Relaxed surfaces of CaV4O9 (P4/n)

Miller indices refer to the conventional cell with roughly a = 8.3 Å, c = 5.0 Å. A slab's termination, or an adsorbate's site, needn't be the most stable one. Unless it was free, the lattice is the bulk crystal's, which may come from another functional.

A (101) slab (8 Ca, 72 O and 32 V atoms, net moment 2 μB), relaxed in r2SCAN+U with the first 74 atoms held:
112
Lattice="8.3021 0 0 0 19.3952 0 0 0 27.4096" pbc="T T F"
O 0.004 1.449 10.559
O 7.941 6.285 11.091
O 7.941 15.982 11.091
Ca 2.076 2.533 11.189
V 6.983 4.582 11.157
V 6.983 14.28 11.157
O 2.678 0.191 11.318
O 5.339 5.577 11.518
O 5.339 15.275 11.518
O 2.963 4.784 11.601
O 2.963 14.481 11.601
O 5.624 0.473 11.801
O 5.624 10.17 11.801
Ca 6.227 7.828 11.93
Ca 6.227 17.526 11.93
O 0.361 4.076 12.028
V 1.319 5.779 11.962
O 0.361 13.774 12.028
V 1.319 15.476 11.962
O 6.227 3.404 12.632
O 8.298 8.912 12.56
O 6.227 13.101 12.632
O 8.298 18.61 12.56
V 4.455 4.389 12.801
V 4.455 14.086 12.801
O 3.79 2.556 12.946
O 3.79 12.254 12.946
V 5.47 1.549 12.988
V 5.47 11.247 12.988
O 4.155 7.881 13.182
O 4.155 17.579 13.182
O 1.188 1.848 13.373
O 1.188 11.546 13.373
O 1.473 6.328 13.468
O 1.473 16.025 13.468
V 7.998 3.094 13.583
V 7.998 12.792 13.583
V 0.304 0.159 13.827
V 0.304 9.857 13.827
O 6.829 6.623 13.942
O 6.829 16.321 13.942
O 7.114 1.405 14.036
O 7.114 11.103 14.036
O 4.147 5.07 14.227
O 4.147 14.767 14.227
V 2.832 1.704 14.422
V 2.832 11.402 14.422
O 4.512 0.697 14.464
O 4.512 10.395 14.464
V 3.847 8.562 14.609
V 3.847 18.26 14.609
O 0.004 4.039 14.85
O 2.076 9.548 14.777
O 0.004 13.737 14.85
O 2.076 19.245 14.777
V 6.983 7.173 15.448
O 7.941 8.875 15.381
V 6.983 16.87 15.448
O 7.941 18.573 15.381
Ca 2.076 5.123 15.48
Ca 2.076 14.82 15.48
O 2.678 2.781 15.609
O 2.678 12.479 15.609
O 5.339 8.167 15.808
O 5.339 17.865 15.808
O 2.963 7.374 15.892
O 2.963 17.072 15.892
O 5.624 12.76 16.091
Ca 6.227 10.418 16.22
O 0.361 6.666 16.319
V 1.319 8.369 16.253
O 0.361 16.364 16.319
V 1.319 18.066 16.253
O 8.298 11.502 16.851
O 5.577 17.426 7.514
Ca 6.183 15.28 7.998
O 0.014 16.079 8.253
O 6.506 0.841 8.411
V 5.547 18.502 8.764
O 4.127 14.979 8.903
O 4.122 0.276 8.981
O 1.244 18.657 9.051
V 8.035 0.432 9.337
V 5.197 2.152 9.309
O 3.722 2.819 9.614
O 6.838 13.781 9.607
V 0.378 16.986 9.562
O 7.184 18.203 9.834
O 6.518 3.567 9.854
O 4.538 17.495 10.142
V 2.928 18.604 10.071
V 3.823 15.668 10.358
O 2.096 16.673 10.477
O 6.198 15.656 16.935
V 4.477 16.681 17.043
V 5.364 13.749 17.323
O 3.755 14.846 17.276
O 1.878 9.521 17.555
O 1.106 14.121 17.577
V 7.919 15.356 17.836
O 1.462 18.557 17.809
O 4.566 10.14 17.932
V 3.089 10.81 18.074
V 0.233 12.512 18.077
O 4.133 12.619 18.352
O 7.039 13.674 18.37
O 4.178 17.359 18.506
V 2.735 13.828 18.629
O 1.81 12.086 18.99
O 8.287 16.251 19.149
Ca 2.124 17.062 19.395
O 2.722 14.887 19.888

A (101) slab (8 Ca, 72 O and 32 V atoms), relaxed in r2SCAN+U with the first 74 atoms held:
112
Lattice="8.3021 0 0 0 19.3952 0 0 0 27.4096" pbc="T T F"
O 0.004 1.449 9.308
O 7.941 6.285 9.84
O 7.941 15.982 9.84
Ca 2.076 2.533 9.939
V 6.983 4.582 9.906
V 6.983 14.28 9.906
O 2.678 0.191 10.068
O 5.339 5.577 10.267
O 5.339 15.275 10.267
O 2.963 4.784 10.351
O 2.963 14.481 10.351
O 5.624 0.473 10.55
O 5.624 10.17 10.55
V 1.319 5.779 10.712
Ca 6.227 7.828 10.679
V 1.319 15.476 10.712
Ca 6.227 17.526 10.679
O 0.361 4.076 10.778
O 0.361 13.774 10.778
O 8.298 8.912 11.31
O 8.298 18.61 11.31
O 6.227 3.404 11.382
O 6.227 13.101 11.382
V 4.455 4.389 11.551
V 4.455 14.086 11.551
V 5.47 1.549 11.738
O 3.79 2.556 11.696
V 5.47 11.247 11.738
O 3.79 12.254 11.696
O 4.155 7.881 11.932
O 4.155 17.579 11.932
O 1.188 1.848 12.123
O 1.188 11.546 12.123
O 1.473 6.328 12.217
O 1.473 16.025 12.217
V 7.998 3.094 12.332
V 7.998 12.792 12.332
V 0.304 0.159 12.577
V 0.304 9.857 12.577
O 6.829 6.623 12.691
O 6.829 16.321 12.691
O 7.114 1.405 12.786
O 7.114 11.103 12.786
O 4.147 5.07 12.977
O 4.147 14.767 12.977
O 4.512 0.697 13.213
V 2.832 1.704 13.171
O 4.512 10.395 13.213
V 2.832 11.402 13.171
V 3.847 8.562 13.358
V 3.847 18.26 13.358
O 2.076 9.548 13.527
O 2.076 19.245 13.527
O 0.004 4.039 13.599
O 0.004 13.737 13.599
O 7.941 8.875 14.131
O 7.941 18.573 14.131
Ca 2.076 5.123 14.23
V 6.983 7.173 14.197
Ca 2.076 14.82 14.23
V 6.983 16.87 14.197
O 2.678 2.781 14.358
O 2.678 12.479 14.358
O 2.963 7.374 14.641
O 5.339 8.167 14.558
O 2.963 17.072 14.641
O 5.339 17.865 14.558
O 5.624 12.76 14.841
V 1.319 8.369 15.002
Ca 6.227 10.418 14.97
V 1.319 18.066 15.002
O 0.361 6.666 15.069
O 0.361 16.364 15.069
O 8.298 11.502 15.6
O 5.578 17.438 6.264
Ca 6.181 15.285 6.755
O 0.015 16.084 7.006
O 6.508 0.85 7.163
V 5.554 18.508 7.517
O 4.126 14.98 7.654
O 4.139 0.297 7.753
O 1.249 18.661 7.799
V 8.043 0.434 8.085
V 5.2 2.147 8.07
O 3.728 2.823 8.334
V 0.381 16.987 8.315
O 6.838 13.782 8.355
O 6.493 3.538 8.612
O 7.188 18.208 8.582
V 2.931 18.602 8.825
O 4.541 17.497 8.886
V 3.823 15.667 9.11
O 2.099 16.679 9.226
O 6.203 15.668 15.683
V 4.479 16.679 15.798
O 3.762 14.849 16.022
V 5.372 13.744 16.084
O 1.81 9.416 16.297
O 1.114 14.139 16.327
O 4.573 10.128 16.574
V 7.921 15.359 16.594
O 1.464 18.564 16.553
V 3.101 10.804 16.838
V 0.259 12.518 16.824
O 7.053 13.685 17.11
O 4.163 12.654 17.155
O 4.176 17.366 17.255
V 2.748 13.839 17.391
O 1.795 12.101 17.745
O 8.287 16.263 17.903
Ca 2.121 17.062 18.154
O 2.724 14.909 18.645

A (101) slab with OH added as an adsorbate (8 Ca, 1 H, 73 O and 32 V atoms, net moment 1 μB), relaxed in r2SCAN+U with the first 25 atoms held:
114
Lattice="8.3021 0 0 0 19.3952 0 0 0 27.4096" pbc="T T F"
O 5.578 17.438 6.265
Ca 6.181 15.285 6.755
O 0.015 16.084 7.006
O 6.508 0.85 7.163
V 5.554 18.508 7.518
O 4.126 14.98 7.654
O 4.139 0.297 7.753
O 1.249 18.661 7.799
V 8.043 0.434 8.085
V 5.2 2.147 8.071
O 3.728 2.823 8.335
V 0.381 16.987 8.316
O 6.838 13.782 8.356
O 6.493 3.538 8.612
O 7.188 18.208 8.582
V 2.931 18.602 8.825
O 4.541 17.497 8.886
V 3.823 15.667 9.111
O 2.099 16.679 9.227
O 0.004 1.449 9.309
O 7.941 6.285 9.84
O 7.941 15.982 9.84
Ca 2.076 2.533 9.939
V 6.983 4.582 9.907
V 6.983 14.28 9.907
O 2.664 0.203 10.069
O 5.334 15.264 10.282
O 5.627 0.69 10.413
O 2.839 4.905 10.357
O 5.468 5.605 10.366
O 2.977 14.527 10.373
O 5.631 10.132 10.493
V 1.16 5.79 10.726
V 1.32 15.465 10.702
Ca 6.214 17.586 10.719
O 0.364 4.062 10.761
Ca 6.383 7.751 10.772
O 0.319 13.813 10.775
O 0.089 9.058 11.099
V 4.296 4.572 11.284
O 6.241 13.09 11.342
O 8.271 18.667 11.344
O 6.219 3.493 11.428
O 3.804 2.725 11.593
V 4.423 14.05 11.555
V 5.478 1.668 11.711
V 5.536 11.214 11.69
O 3.888 12.203 11.792
O 4.143 17.681 11.938
O 4.378 7.832 11.965
O 1.193 1.919 12.12
O 1.478 6.399 12.192
O 1.292 11.602 12.244
O 1.436 16.061 12.197
V 8.074 12.807 12.304
V 7.977 3.145 12.36
V 0.433 9.907 12.435
V 0.272 0.241 12.6
O 7.116 1.481 12.717
O 4.046 5.173 12.745
O 7.112 6.699 12.688
O 7.199 11.116 12.686
O 6.792 16.385 12.708
O 4.05 14.722 12.979
O 4.428 0.82 13.09
V 2.836 1.869 13.138
O 4.63 10.334 13.198
V 2.947 11.28 13.158
O 2.249 9.474 13.263
V 3.825 18.402 13.348
V 4.055 8.44 13.425
O 2.053 0.002 13.615
O 0.065 13.697 13.627
O 0.013 4.038 13.668
O 8.142 9.09 14.067
O 7.958 18.605 14.12
Ca 1.957 5.372 14.194
V 7.176 7.429 14.151
Ca 1.978 14.948 14.174
V 6.923 16.981 14.2
O 2.76 3.004 14.291
O 5.256 17.892 14.544
O 2.969 7.416 14.57
O 5.616 8.179 14.579
O 2.888 17.164 14.606
O 2.799 11.987 14.709
O 5.656 12.812 14.683
V 1.524 8.527 14.923
Ca 6.3 10.47 14.851
V 1.264 18.152 15.004
O 0.448 6.981 15.147
O 0.3 16.426 15.108
O 6.134 15.755 15.647
V 4.382 16.729 15.769
V 5.349 13.83 15.9
O 3.676 14.897 15.869
O 1.901 9.654 16.156
O 7.897 11.408 16.244
O 4.528 10.296 16.383
V 3.144 11.137 16.41
O 1.002 14.154 16.453
V 7.864 15.433 16.604
O 1.382 18.636 16.565
O 6.959 13.787 17.007
O 4.207 12.81 17.056
O 4.074 17.394 17.232
V 0.085 12.551 17.258
V 2.736 13.955 17.323
O 1.868 12.188 17.55
O 8.197 16.329 17.93
Ca 2.023 17.152 18.174
O 2.712 15.003 18.591
O 7.854 12.168 18.907
H 6.918 11.951 19.005

A (101) slab with OH added as an adsorbate (8 Ca, 1 H, 73 O and 32 V atoms, net moment 1 μB), relaxed in r2SCAN+U with the first 25 atoms held:
114
Lattice="8.3021 0 0 0 19.3952 0 0 0 27.4096" pbc="T T F"
O 5.578 17.438 6.265
Ca 6.181 15.285 6.755
O 0.015 16.084 7.006
O 6.508 0.85 7.163
V 5.554 18.508 7.518
O 4.126 14.98 7.654
O 4.139 0.297 7.753
O 1.249 18.661 7.799
V 8.043 0.434 8.085
V 5.2 2.147 8.071
O 3.728 2.823 8.335
V 0.381 16.987 8.316
O 6.838 13.782 8.356
O 6.493 3.538 8.612
O 7.188 18.208 8.582
V 2.931 18.602 8.825
O 4.541 17.497 8.886
V 3.823 15.667 9.111
O 2.099 16.679 9.227
O 0.004 1.449 9.309
O 7.941 6.285 9.84
O 7.941 15.982 9.84
Ca 2.076 2.533 9.939
V 6.983 4.582 9.907
V 6.983 14.28 9.907
O 2.664 0.203 10.069
O 5.334 15.264 10.282
O 5.627 0.688 10.414
O 2.838 4.904 10.357
O 5.467 5.604 10.366
O 2.977 14.528 10.373
O 5.633 10.131 10.49
V 1.159 5.79 10.726
V 1.32 15.465 10.702
Ca 6.215 17.585 10.72
O 0.364 4.062 10.761
Ca 6.381 7.751 10.77
O 0.319 13.813 10.775
O 0.089 9.057 11.096
V 4.295 4.571 11.284
O 6.242 13.09 11.341
O 8.271 18.666 11.343
O 6.22 3.492 11.427
O 3.804 2.723 11.593
V 4.423 14.049 11.555
V 5.479 1.667 11.711
V 5.536 11.213 11.688
O 3.888 12.202 11.787
O 4.143 17.68 11.936
O 4.376 7.83 11.963
O 1.193 1.918 12.12
O 1.479 6.399 12.191
O 1.291 11.6 12.238
O 1.436 16.06 12.198
V 8.075 12.806 12.303
V 7.977 3.144 12.359
V 0.432 9.906 12.432
V 0.273 0.24 12.6
O 7.116 1.479 12.717
O 4.046 5.171 12.745
O 7.112 6.697 12.684
O 7.199 11.114 12.684
O 6.794 16.381 12.708
O 4.05 14.718 12.98
O 4.428 0.819 13.09
V 2.836 1.867 13.137
O 4.629 10.333 13.194
V 2.946 11.279 13.152
O 2.248 9.473 13.262
V 3.826 18.4 13.347
V 4.054 8.439 13.424
O 2.053 0.001 13.614
O 0.067 13.693 13.627
O 0.013 4.037 13.667
V 7.175 7.427 14.147
O 8.141 9.089 14.063
O 7.958 18.601 14.119
Ca 1.957 5.37 14.192
Ca 1.978 14.947 14.175
V 6.925 16.977 14.2
O 2.76 3.002 14.29
O 5.257 17.888 14.541
O 2.967 7.416 14.568
O 5.614 8.179 14.575
O 2.888 17.162 14.603
O 2.794 11.988 14.701
O 5.654 12.807 14.682
Ca 6.297 10.47 14.85
V 1.522 8.525 14.919
V 1.265 18.15 15.003
O 0.444 6.979 15.143
O 0.302 16.422 15.11
O 6.135 15.751 15.645
V 4.383 16.725 15.765
V 5.35 13.826 15.901
O 3.676 14.897 15.871
O 1.899 9.654 16.153
O 7.881 11.392 16.28
O 4.525 10.298 16.377
V 3.137 11.135 16.4
O 1 14.152 16.46
V 7.863 15.428 16.607
O 1.384 18.635 16.563
O 6.958 13.781 17.009
O 4.208 12.81 17.052
O 4.076 17.394 17.227
V 0.081 12.549 17.269
V 2.737 13.952 17.321
O 1.873 12.181 17.541
O 8.199 16.328 17.929
Ca 2.027 17.148 18.171
O 2.718 15.005 18.586
O 7.879 12.188 18.929
H 6.971 11.888 19.056

A (101) slab with O added as an adsorbate (8 Ca, 73 O and 32 V atoms, net moment 2 μB), relaxed in r2SCAN+U with the first 25 atoms held:
113
Lattice="8.3021 0 0 0 19.3952 0 0 0 27.4096" pbc="T T F"
O 5.578 17.438 6.265
Ca 6.181 15.285 6.755
O 0.015 16.084 7.006
O 6.508 0.85 7.163
V 5.554 18.508 7.518
O 4.126 14.98 7.654
O 4.139 0.297 7.753
O 1.249 18.661 7.799
V 8.043 0.434 8.085
V 5.2 2.147 8.071
O 3.728 2.823 8.335
V 0.381 16.987 8.316
O 6.838 13.782 8.356
O 6.493 3.538 8.612
O 7.188 18.208 8.582
V 2.931 18.602 8.825
O 4.541 17.497 8.886
V 3.823 15.667 9.111
O 2.099 16.679 9.227
O 0.004 1.449 9.309
O 7.941 6.285 9.84
O 7.941 15.982 9.84
Ca 2.076 2.533 9.939
V 6.983 4.582 9.907
V 6.983 14.28 9.907
O 2.665 0.212 10.064
O 5.335 15.261 10.281
O 5.627 0.728 10.371
O 2.84 4.933 10.364
O 5.469 5.618 10.373
O 2.98 14.517 10.363
O 5.625 10.099 10.512
V 1.154 5.792 10.731
Ca 6.355 7.771 10.71
V 1.324 15.46 10.701
Ca 6.22 17.57 10.728
O 0.368 4.064 10.751
O 0.324 13.806 10.756
O 0.099 9.035 11.038
V 4.294 4.577 11.287
O 6.252 13.068 11.333
O 8.275 18.668 11.337
O 6.221 3.507 11.427
V 4.426 14.04 11.547
O 3.805 2.74 11.58
V 5.48 1.675 11.692
V 5.548 11.195 11.706
O 3.908 12.18 11.783
O 4.146 17.681 11.917
O 4.399 7.815 12.033
O 1.197 1.925 12.114
O 1.431 6.382 12.219
O 1.313 11.563 12.159
O 1.443 16.043 12.197
V 7.979 3.139 12.349
V 8.093 12.791 12.277
V 0.443 9.9 12.364
V 0.279 0.236 12.598
O 7.117 1.483 12.696
O 7.068 6.768 12.721
O 7.229 11.087 12.664
O 6.801 16.386 12.698
O 4.044 5.172 12.754
O 4.035 14.719 12.956
O 4.434 0.824 13.06
V 2.841 1.855 13.127
V 2.952 11.257 13.124
O 4.636 10.295 13.216
O 2.226 9.434 13.266
V 3.833 18.394 13.336
V 4.046 8.418 13.483
O 2.066 0.012 13.6
O 0.114 13.659 13.599
O 0.01 4.05 13.651
O 8.085 9.046 13.978
O 7.97 18.624 14.118
Ca 1.991 5.287 14.171
V 7.225 7.467 14.167
Ca 1.982 14.949 14.226
V 6.933 16.993 14.191
O 2.767 2.994 14.284
O 5.263 17.912 14.521
O 2.918 7.386 14.6
O 5.658 8.057 14.608
O 2.773 11.989 14.636
O 5.669 12.839 14.564
O 2.899 17.168 14.586
V 1.485 8.522 14.896
Ca 6.297 10.585 14.953
V 1.277 18.146 15.008
O 0.289 6.882 15.135
O 0.309 16.436 15.082
O 6.15 15.785 15.608
V 5.386 13.84 15.82
V 4.399 16.737 15.762
O 3.715 14.911 15.858
O 1.865 9.617 16.062
O 4.461 10.212 16.314
O 7.857 11.252 16.346
V 3.16 11.203 16.373
O 1.06 14.202 16.473
V 7.884 15.42 16.596
O 1.403 18.611 16.567
O 4.246 12.773 16.92
O 6.952 13.801 16.911
O 4.078 17.404 17.217
V 0.059 12.507 17.31
V 2.773 13.929 17.312
O 1.97 12.149 17.496
O 8.2 16.329 17.923
Ca 2.035 17.074 18.191
O 2.794 14.965 18.59
O 7.959 12.233 18.817

A (101) slab (8 Ca, 72 O and 32 V atoms), relaxed in r2SCAN+U with the first 25 atoms held:
112
Lattice="8.3021 0 0 0 19.3952 0 0 0 27.4096" pbc="T T F"
O 5.578 17.438 6.265
Ca 6.181 15.285 6.755
O 0.015 16.084 7.006
O 6.508 0.85 7.163
V 5.554 18.508 7.518
O 4.126 14.98 7.654
O 4.139 0.297 7.753
O 1.249 18.661 7.799
V 8.043 0.434 8.085
V 5.2 2.147 8.071
O 3.728 2.823 8.335
V 0.381 16.987 8.316
O 6.838 13.782 8.356
O 6.493 3.538 8.612
O 7.188 18.208 8.582
V 2.931 18.602 8.825
O 4.541 17.497 8.886
V 3.823 15.667 9.111
O 2.099 16.679 9.227
O 0.004 1.449 9.309
O 7.941 6.285 9.84
O 7.941 15.982 9.84
Ca 2.076 2.533 9.939
V 6.983 4.582 9.907
V 6.983 14.28 9.907
O 2.666 0.211 10.065
O 5.337 15.263 10.28
O 5.627 0.728 10.368
O 2.841 4.932 10.362
O 5.47 5.618 10.372
O 2.981 14.519 10.367
O 5.609 10.104 10.513
V 1.155 5.792 10.727
Ca 6.355 7.772 10.718
V 1.324 15.461 10.701
Ca 6.223 17.569 10.727
O 0.369 4.064 10.75
O 0.321 13.808 10.765
O 0.093 9.046 11.051
V 4.295 4.578 11.286
O 6.245 13.071 11.334
O 8.279 18.668 11.333
O 6.222 3.507 11.427
O 3.807 2.74 11.578
V 4.429 14.045 11.553
V 5.483 1.676 11.688
V 5.534 11.198 11.709
O 3.902 12.193 11.817
O 4.155 17.685 11.926
O 4.378 7.809 12.014
O 1.201 1.928 12.113
O 1.425 6.379 12.216
O 1.304 11.573 12.195
O 1.449 16.059 12.191
V 7.98 3.139 12.347
V 8.085 12.798 12.291
V 0.432 9.907 12.381
V 0.286 0.238 12.591
O 7.121 1.482 12.689
O 7.059 6.749 12.724
O 7.213 11.092 12.667
O 6.813 16.396 12.702
O 4.044 5.17 12.754
O 4.055 14.738 12.96
O 4.442 0.83 13.064
V 2.846 1.858 13.126
O 4.617 10.281 13.212
V 2.943 11.259 13.159
O 2.212 9.435 13.288
V 3.846 18.401 13.343
V 4.024 8.405 13.467
O 2.076 0.015 13.595
O 0.106 13.684 13.602
O 0.006 4.044 13.655
O 8.078 9.022 13.972
O 7.98 18.639 14.118
Ca 1.981 5.284 14.166
V 7.213 7.455 14.168
Ca 2.006 14.975 14.212
V 6.95 17.003 14.194
O 2.769 2.993 14.286
O 5.279 17.917 14.527
O 2.9 7.371 14.587
O 5.639 8.05 14.596
O 5.67 12.844 14.615
O 2.915 17.183 14.606
O 2.787 11.957 14.692
V 1.478 8.515 14.917
Ca 6.246 10.548 14.931
V 1.288 18.166 15.009
O 0.272 6.874 15.147
O 0.321 16.464 15.084
O 6.18 15.789 15.625
V 4.424 16.744 15.771
V 5.412 13.846 15.873
O 3.75 14.921 15.875
O 1.924 9.561 16.107
O 7.945 11.165 16.096
O 1.121 14.238 16.349
O 4.497 10.234 16.42
V 3.169 11.192 16.444
V 7.908 15.423 16.594
O 1.415 18.641 16.568
V 0.167 12.525 16.918
O 4.258 12.793 16.978
O 6.976 13.805 16.993
O 4.112 17.417 17.228
V 2.783 13.937 17.313
O 1.977 12.15 17.569
O 8.246 16.316 17.926
Ca 2.063 17.103 18.169
O 2.772 14.979 18.59

A (101) slab with O2H added as an adsorbate (8 Ca, 1 H, 74 O and 32 V atoms, net moment 1 μB), relaxed in r2SCAN+U with the first 25 atoms held:
115
Lattice="8.3021 0 0 0 19.3952 0 0 0 27.4096" pbc="T T F"
O 5.578 17.438 6.265
Ca 6.181 15.285 6.755
O 0.015 16.084 7.006
O 6.508 0.85 7.163
V 5.554 18.508 7.518
O 4.126 14.98 7.654
O 4.139 0.297 7.753
O 1.249 18.661 7.799
V 8.043 0.434 8.085
V 5.2 2.147 8.071
O 3.728 2.823 8.335
V 0.381 16.987 8.316
O 6.838 13.782 8.356
O 6.493 3.538 8.612
O 7.188 18.208 8.582
V 2.931 18.602 8.825
O 4.541 17.497 8.886
V 3.823 15.667 9.111
O 2.099 16.679 9.227
O 0.004 1.449 9.309
O 7.941 6.285 9.84
O 7.941 15.982 9.84
Ca 2.076 2.533 9.939
V 6.983 4.582 9.907
V 6.983 14.28 9.907
O 2.664 0.203 10.07
O 5.334 15.266 10.283
O 5.627 0.685 10.42
O 2.839 4.903 10.359
O 5.468 5.604 10.37
O 2.978 14.526 10.372
O 5.627 10.126 10.487
V 1.16 5.789 10.726
V 1.32 15.464 10.7
Ca 6.215 17.583 10.722
O 0.363 4.061 10.762
Ca 6.383 7.75 10.777
O 0.321 13.81 10.767
O 0.092 9.06 11.111
V 4.296 4.569 11.286
O 6.238 13.088 11.336
O 8.271 18.666 11.347
O 6.22 3.49 11.428
O 3.805 2.722 11.596
V 4.423 14.049 11.555
V 5.479 1.665 11.716
V 5.532 11.21 11.683
O 3.886 12.203 11.794
O 4.146 17.682 11.945
O 4.369 7.826 11.965
O 1.194 1.917 12.122
O 1.479 6.398 12.192
O 1.441 16.064 12.194
O 1.29 11.605 12.259
V 8.07 12.812 12.3
V 7.977 3.143 12.36
V 0.43 9.911 12.447
V 0.274 0.238 12.604
O 7.117 1.479 12.721
O 4.046 5.17 12.747
O 7.115 6.692 12.691
O 7.192 11.115 12.679
O 6.791 16.385 12.714
O 4.05 14.723 12.978
O 4.429 0.82 13.097
V 2.836 1.867 13.141
O 4.627 10.327 13.19
V 2.947 11.28 13.162
O 2.245 9.475 13.281
V 4.048 8.435 13.425
V 3.829 18.4 13.357
O 2.055 0 13.62
O 0.053 13.74 13.595
O 0.012 4.036 13.669
O 8.14 9.078 14.072
O 7.96 18.598 14.123
Ca 1.955 5.37 14.191
V 7.174 7.421 14.154
Ca 1.984 14.949 14.17
V 6.927 16.974 14.208
O 2.758 3.003 14.293
O 2.962 7.414 14.576
O 5.61 8.172 14.574
O 2.891 17.163 14.614
O 5.26 17.885 14.552
O 2.811 11.98 14.716
O 5.628 12.816 14.693
Ca 6.29 10.463 14.831
V 1.521 8.525 14.939
V 1.265 18.149 15.008
O 0.306 16.42 15.113
O 0.444 6.978 15.157
O 8.086 11.61 15.731
O 6.14 15.747 15.663
V 4.386 16.724 15.778
V 5.346 13.822 15.923
O 3.676 14.898 15.89
O 1.911 9.639 16.189
O 4.541 10.291 16.378
V 3.16 11.134 16.411
O 1.013 14.119 16.414
V 7.874 15.406 16.601
O 1.38 18.636 16.569
V 0.104 12.468 17.043
O 6.985 13.763 16.996
O 4.188 12.803 17.058
O 4.079 17.395 17.239
V 2.724 13.945 17.329
O 1.865 12.168 17.585
O 8.217 16.298 17.929
O 8.125 10.633 18.247
Ca 2.026 17.15 18.171
O 7.437 11.876 18.48
O 2.699 15.002 18.592
H 0.609 10.701 18.817

A (101) slab with O2H added as an adsorbate (8 Ca, 1 H, 74 O and 32 V atoms, net moment 1 μB), relaxed in r2SCAN+U with the first 25 atoms held:
115
Lattice="8.3021 0 0 0 19.3952 0 0 0 27.4096" pbc="T T F"
O 5.578 17.438 6.265
Ca 6.181 15.285 6.755
O 0.015 16.084 7.006
O 6.508 0.85 7.163
V 5.554 18.508 7.518
O 4.126 14.98 7.654
O 4.139 0.297 7.753
O 1.249 18.661 7.799
V 8.043 0.434 8.085
V 5.2 2.147 8.071
O 3.728 2.823 8.335
V 0.381 16.987 8.316
O 6.838 13.782 8.356
O 6.493 3.538 8.612
O 7.188 18.208 8.582
V 2.931 18.602 8.825
O 4.541 17.497 8.886
V 3.823 15.667 9.111
O 2.099 16.679 9.227
O 0.004 1.449 9.309
O 7.941 6.285 9.84
O 7.941 15.982 9.84
Ca 2.076 2.533 9.939
V 6.983 4.582 9.907
V 6.983 14.28 9.907
O 2.664 0.203 10.07
O 5.334 15.265 10.283
O 5.627 0.688 10.413
O 2.838 4.904 10.356
O 5.467 5.604 10.365
O 2.977 14.528 10.374
O 5.631 10.132 10.49
V 1.159 5.789 10.726
V 1.32 15.465 10.702
Ca 6.215 17.584 10.719
O 0.363 4.061 10.761
Ca 6.382 7.751 10.77
O 0.319 13.813 10.775
O 0.089 9.058 11.096
V 4.295 4.571 11.283
O 6.241 13.09 11.341
O 8.271 18.666 11.342
O 6.219 3.491 11.427
O 3.804 2.723 11.593
V 4.423 14.05 11.555
V 5.478 1.667 11.711
V 5.535 11.213 11.688
O 3.888 12.204 11.789
O 4.142 17.679 11.936
O 4.375 7.831 11.962
O 1.193 1.918 12.119
O 1.48 6.398 12.191
O 1.291 11.6 12.239
O 1.436 16.061 12.199
V 8.074 12.806 12.303
V 7.977 3.144 12.359
V 0.432 9.906 12.432
V 0.273 0.24 12.598
O 7.116 1.479 12.716
O 4.047 5.171 12.745
O 7.113 6.694 12.682
O 7.198 11.114 12.684
O 6.795 16.38 12.709
O 4.05 14.721 12.98
O 4.428 0.818 13.09
V 2.836 1.868 13.137
O 4.629 10.333 13.194
V 2.946 11.279 13.154
O 2.247 9.473 13.262
V 3.825 18.4 13.346
V 4.054 8.439 13.423
O 2.053 0.001 13.614
O 0.065 13.696 13.626
O 0.014 4.036 13.667
V 7.176 7.424 14.145
O 8.141 9.085 14.062
O 7.958 18.601 14.118
Ca 1.958 5.37 14.193
Ca 1.977 14.946 14.174
V 6.926 16.978 14.2
O 2.76 3.001 14.291
O 5.257 17.887 14.539
O 2.968 7.414 14.566
O 5.615 8.177 14.572
O 2.887 17.164 14.605
O 2.79 11.987 14.703
O 5.66 12.808 14.692
Ca 6.298 10.465 14.849
V 1.523 8.523 14.92
V 1.264 18.153 15.003
O 0.445 6.976 15.141
O 0.301 16.427 15.116
O 6.138 15.751 15.649
V 4.384 16.726 15.765
V 5.345 13.826 15.907
O 3.676 14.899 15.871
O 1.901 9.648 16.156
O 7.937 11.406 16.214
O 4.524 10.298 16.364
V 3.137 11.134 16.402
O 0.998 14.158 16.454
V 7.863 15.43 16.609
O 1.381 18.638 16.564
O 4.199 12.812 17.05
O 6.948 13.79 17.037
V 0.09 12.544 17.246
O 4.081 17.397 17.227
V 2.734 13.954 17.324
O 1.876 12.179 17.55
O 8.193 16.315 17.947
Ca 2.029 17.149 18.162
O 2.735 15.018 18.582
O 7.761 11.986 18.844
O 8.229 13.234 19.4
H 7.412 13.762 19.38
